Relaxed structures: Pnma NiSi(001) on P-31m CdAs2O6(10-10)

4 cells of NiSi(001) on 3 of CdAs2O6(10-10), with [010] along [1-21-3]; the film is strained by +3.3% and +0.9% in the plane and −3.0% along its normal. The learned potential PET-MAD placed the film on the substrate, for up to three pairs of terminations. DFT then relaxed up to 6 Å on each side of the interface, with the rest of the substrate held and the rest of the film rigid, and the same atoms of each slab alone.

The interface (30 As, 15 Cd, 40 Ni, 90 O and 40 Si atoms), relaxed in r2SCAN+rVV10:
215
Lattice="4.8442 4.8772 0 -9.6884 4.8772 0 0 0 48" pbc="T T F"
O -1.245 1.444 7.013
O -3.585 3.412 6.995
O 1.259 3.412 6.995
O -6.089 6.321 7.013
O -1.245 6.322 7.013
O -3.585 8.289 6.995
As -2.419 2.431 7.615
As -7.263 7.308 7.615
As -2.419 7.308 7.615
Cd -4.846 4.877 8.617
Cd -0.002 4.877 8.617
Cd 4.842 4.877 8.617
O -6.566 3.436 8.94
O -1.722 3.436 8.94
O 3.122 3.436 8.94
O -7.968 6.314 8.942
O -3.124 6.314 8.942
O 1.72 6.314 8.942
As -2.422 2.437 10.349
As 2.422 2.437 10.349
As -2.422 7.314 10.349
O -0.917 1.403 10.461
O -3.928 3.471 10.46
O 0.917 3.471 10.46
O -5.762 6.28 10.461
O -0.917 6.28 10.461
O -3.928 8.349 10.46
O -6.357 3.456 11.545
O -1.513 3.456 11.545
O 3.331 3.456 11.545
O -8.175 6.298 11.548
O -3.33 6.298 11.548
O 1.514 6.298 11.548
As 0 2.437 11.685
As -4.844 7.315 11.685
As 0 7.315 11.685
O -0.602 1.415 13.087
O -4.242 3.462 13.087
O 0.602 3.462 13.087
Cd -7.266 4.877 13.087
Cd -2.422 4.877 13.087
Cd 2.422 4.877 13.087
O -5.447 6.293 13.087
O -0.602 6.293 13.087
O -4.242 8.339 13.087
As -4.844 2.439 14.486
As 0 2.439 14.486
As -4.844 7.316 14.486
O -6.356 3.462 14.663
O -1.512 3.462 14.663
O 3.332 3.462 14.663
O -8.176 6.293 14.663
O -3.332 6.293 14.663
O 1.512 6.293 14.663
O -0.91 1.415 15.707
O -3.934 3.462 15.707
O 0.91 3.462 15.707
O -5.754 6.293 15.707
O -0.91 6.293 15.707
O -3.934 8.339 15.707
As -2.422 2.439 15.884
As 2.422 2.439 15.884
As -2.422 7.316 15.884
Cd 0 0 17.283
O -6.664 3.462 17.283
O -1.82 3.462 17.283
O 3.025 3.462 17.283
Cd -4.844 4.877 17.283
Cd 0 4.877 17.283
O -7.869 6.293 17.283
O -3.025 6.293 17.283
O 1.82 6.293 17.283
As -2.422 2.439 18.681
As 2.422 2.439 18.681
As -2.422 7.316 18.681
O -0.91 1.415 18.859
O -3.934 3.462 18.859
O 0.91 3.462 18.859
O -5.754 6.293 18.859
O -0.91 6.293 18.859
O -3.934 8.339 18.859
O -6.356 3.462 19.902
O -1.512 3.462 19.902
O 3.332 3.462 19.902
O -8.176 6.293 19.902
O -3.332 6.293 19.902
O 1.512 6.293 19.902
As -4.844 2.439 20.079
As 0 2.439 20.079
As -4.844 7.316 20.079
O -0.602 1.415 21.478
O -4.242 3.462 21.478
O 0.602 3.462 21.478
Cd -7.266 4.877 21.478
Cd -2.422 4.877 21.478
Cd 2.422 4.877 21.478
O -5.447 6.293 21.478
O -0.602 6.293 21.478
O -4.242 8.339 21.478
As -4.827 2.437 22.865
As 0.002 2.421 22.884
As -4.841 7.311 22.858
O 3.331 3.449 23.045
O -3.316 6.313 22.998
O 1.52 6.283 23.008
O -6.34 3.465 23.051
O -1.5 3.457 23.125
O -8.169 6.273 23.063
O -0.908 1.363 24.083
O -3.932 3.418 24.123
O 0.915 3.415 24.14
O -5.729 6.278 24.075
O -0.912 6.279 24.069
O -3.924 8.335 24.084
As -2.413 7.305 24.231
As -2.435 2.363 24.286
As -7.244 7.306 24.266
Cd -0.232 4.826 25.63
Cd -9.589 4.876 25.625
O 1.716 6.116 25.571
O -3.052 6.24 25.566
O -6.708 3.43 25.675
O 3.126 3.434 25.658
Cd -4.918 4.877 25.694
O -7.748 6.23 25.685
O -1.863 3.226 25.792
As -2.635 7.274 27.01
As -2.544 2.071 27.068
As -6.957 7.201 27.057
O -0.958 1.171 27.242
O -3.919 4.068 27.405
O -1.181 6.308 27.415
O -5.469 6.501 27.433
O 0.514 4.092 27.471
O -4.135 9.285 28.178
Si 1.337 3.512 28.697
Si -0.415 0.602 28.758
Si -3.873 4.079 29.007
Si -1.089 6.18 29.116
Ni -4.919 7.561 29.361
Ni -7.556 5.104 29.513
Ni 1.099 6.617 29.62
Ni -1.491 3.977 29.698
Ni 2.779 4.61 30.074
Ni 0.397 2.179 30.178
Ni -5.654 3.308 30.195
Ni -3.102 5.828 30.186
Si -5.532 5.666 30.521
Si -1.843 2.01 30.729
Si 0.493 4.593 30.743
Si -3.098 8.079 30.659
Si -5.638 8.238 31.464
Si -8.027 5.85 31.593
Si -2.037 4.635 31.791
Si 0.417 7.095 31.751
Ni -0.678 0.821 32.193
Ni 1.732 3.314 32.193
Ni -4.371 4.561 32.198
Ni -1.915 6.97 32.234
Ni -6.144 6.386 32.797
Ni -3.752 8.796 32.794
Ni -2.507 2.687 32.9
Ni -0.087 5.148 32.893
Si -0.152 2.749 33.385
Si -6.241 4.012 33.378
Si 2.274 5.194 33.403
Si -3.817 6.437 33.383
Si -0.083 0.253 34.376
Si 2.339 2.691 34.376
Si -3.716 3.91 34.376
Si -1.294 6.349 34.376
Ni -1.363 3.978 34.891
Ni -7.418 5.197 34.891
Ni 1.059 6.416 34.891
Ni -4.996 7.636 34.891
Ni 0.454 2.149 35.577
Ni -5.601 3.368 35.577
Ni 2.876 4.588 35.577
Ni -3.179 5.807 35.577
Si -1.899 2.082 36.092
Si 0.523 4.52 36.092
Si -5.533 5.74 36.092
Si -3.111 8.178 36.092
Si -1.975 4.6 37.065
Si -8.03 5.819 37.065
Si 0.447 7.038 37.065
Si -5.608 8.258 37.065
Ni -0.688 0.869 37.58
Ni 1.734 3.307 37.58
Ni -4.321 4.527 37.58
Ni -1.899 6.965 37.58
Ni -2.526 2.715 38.267
Ni -0.104 5.154 38.267
Ni -6.159 6.373 38.267
Ni -3.737 8.812 38.267
Si -0.198 2.812 38.697
Si -6.253 4.031 38.697
Si 2.224 5.25 38.697
Si -3.831 6.47 38.697
Si -0.098 0.268 39.818
Si 2.324 2.707 39.818
Si -3.731 3.926 39.818
Si -1.309 6.364 39.818
Ni -1.432 4.048 40.202
Ni -7.487 5.268 40.202
Ni 0.99 6.487 40.202
Ni -5.065 7.706 40.202
Ni 0.353 2.253 40.85
Ni -5.702 3.473 40.85
Ni 2.775 4.692 40.85
Ni -3.28 5.911 40.85
Si -1.886 2.068 41.067
Si 0.536 4.507 41.067
Si -5.52 5.726 41.067
Si -3.098 8.165 41.067

The strained slab of Pnma NiSi(001) alone (40 Ni and 40 Si atoms), relaxed in r2SCAN+rVV10:
80
Lattice="4.8442 4.8772 0 -9.6884 4.8772 0 0 0 25.6" pbc="T T F"
Si -1.02 6.044 6.727
Si -7.08 7.272 6.763
Si -3.854 4.022 7.248
Si -0.178 0.326 7.29
Ni -1.559 3.934 7.322
Ni -7.581 5.158 7.306
Ni 1.082 6.59 7.317
Ni -4.976 7.783 7.303
Ni 0.608 2.331 7.833
Ni -5.804 3.177 7.824
Ni 2.675 4.405 7.834
Ni -3.024 5.988 7.827
Si -5.498 5.685 8.193
Si -1.788 1.947 8.309
Si 0.439 4.581 8.353
Si -3.139 8.186 8.499
Si -2.017 4.645 9.434
Si -8.047 5.858 9.426
Si 0.375 7.048 9.432
Si -5.675 8.243 9.429
Ni -4.339 4.512 9.846
Ni -0.677 0.82 9.889
Ni 1.707 3.302 9.935
Ni -1.914 6.947 9.954
Ni -2.513 2.673 10.553
Ni -0.085 5.107 10.599
Ni -6.135 6.321 10.582
Ni -3.728 8.775 10.616
Si -0.17 2.731 11.114
Si -6.205 3.973 11.116
Si 2.271 5.188 11.117
Si -3.806 6.387 11.117
Si -0.077 0.22 12.102
Si 2.345 2.659 12.102
Si -3.71 3.878 12.102
Si -1.288 6.317 12.102
Ni -1.357 3.946 12.617
Ni -7.412 5.165 12.617
Ni 1.065 6.384 12.617
Ni -4.99 7.604 12.617
Ni 0.46 2.117 13.303
Ni -5.595 3.336 13.303
Ni 2.882 4.555 13.303
Ni -3.173 5.775 13.303
Si -1.893 2.05 13.818
Si 0.529 4.488 13.818
Si -5.527 5.708 13.818
Si -3.104 8.146 13.818
Si -1.969 4.568 14.791
Si -8.024 5.787 14.791
Si 0.453 7.006 14.791
Si -5.602 8.226 14.791
Ni -0.682 0.837 15.306
Ni 1.741 3.275 15.306
Ni -4.315 4.495 15.306
Ni -1.893 6.933 15.306
Ni -2.519 2.683 15.993
Ni -0.097 5.122 15.993
Ni -6.153 6.341 15.993
Ni -3.731 8.78 15.993
Si -0.192 2.78 16.423
Si -6.247 3.999 16.423
Si 2.23 5.218 16.423
Si -3.825 6.437 16.423
Si -0.092 0.236 17.544
Si 2.33 2.674 17.544
Si -3.725 3.894 17.544
Si -1.303 6.332 17.544
Ni -1.426 4.016 17.928
Ni -7.481 5.236 17.928
Ni 0.996 6.455 17.928
Ni -5.059 7.674 17.928
Ni 0.359 2.221 18.576
Ni -5.696 3.441 18.576
Ni 2.781 4.66 18.576
Ni -3.274 5.879 18.576
Si -1.88 2.036 18.793
Si 0.542 4.475 18.793
Si -5.513 5.694 18.793
Si -3.091 8.133 18.793
